Relaxed structures: BiTeCl on WSSe

In the stack, the two sheets are strained by up to about 3% to share a cell.

The stack (Bi4Cl4S7Se7Te4W7), relaxed in r2SCAN+rVV10:
33
Lattice="8.5311 0 0 -4.2655 7.3881 0 0 0 24.0193" pbc="T T F"
S 3.654 0.704 6.996
S 0.612 1.76 6.993
S 6.094 2.815 6.995
S 3.048 3.87 6.996
S -0.001 4.926 6.998
S -3.046 5.978 6.994
S 2.435 7.037 6.992
W 5.482 1.058 8.528
W 2.439 2.111 8.531
W -0.608 3.167 8.531
W 4.874 4.22 8.532
W 1.827 5.277 8.531
W -1.22 6.332 8.534
W -4.265 7.387 8.523
Se 3.657 0.703 10.241
Se 0.611 1.753 10.229
Se 6.098 2.815 10.238
Se 3.044 3.871 10.241
Se 0.001 4.925 10.244
Se -3.053 5.98 10.235
Se 2.438 7.042 10.226
Cl 0.306 2.642 13.641
Cl 4.573 2.633 13.631
Cl -1.815 6.329 13.634
Cl 2.444 6.317 13.645
Bi 0.311 0.169 15.256
Bi 4.573 0.169 15.253
Bi -1.821 3.864 15.252
Bi 2.443 3.865 15.252
Te 2.443 1.4 17.01
Te 6.709 1.402 17.01
Te 0.309 5.095 17.01
Te 4.575 5.096 17.01
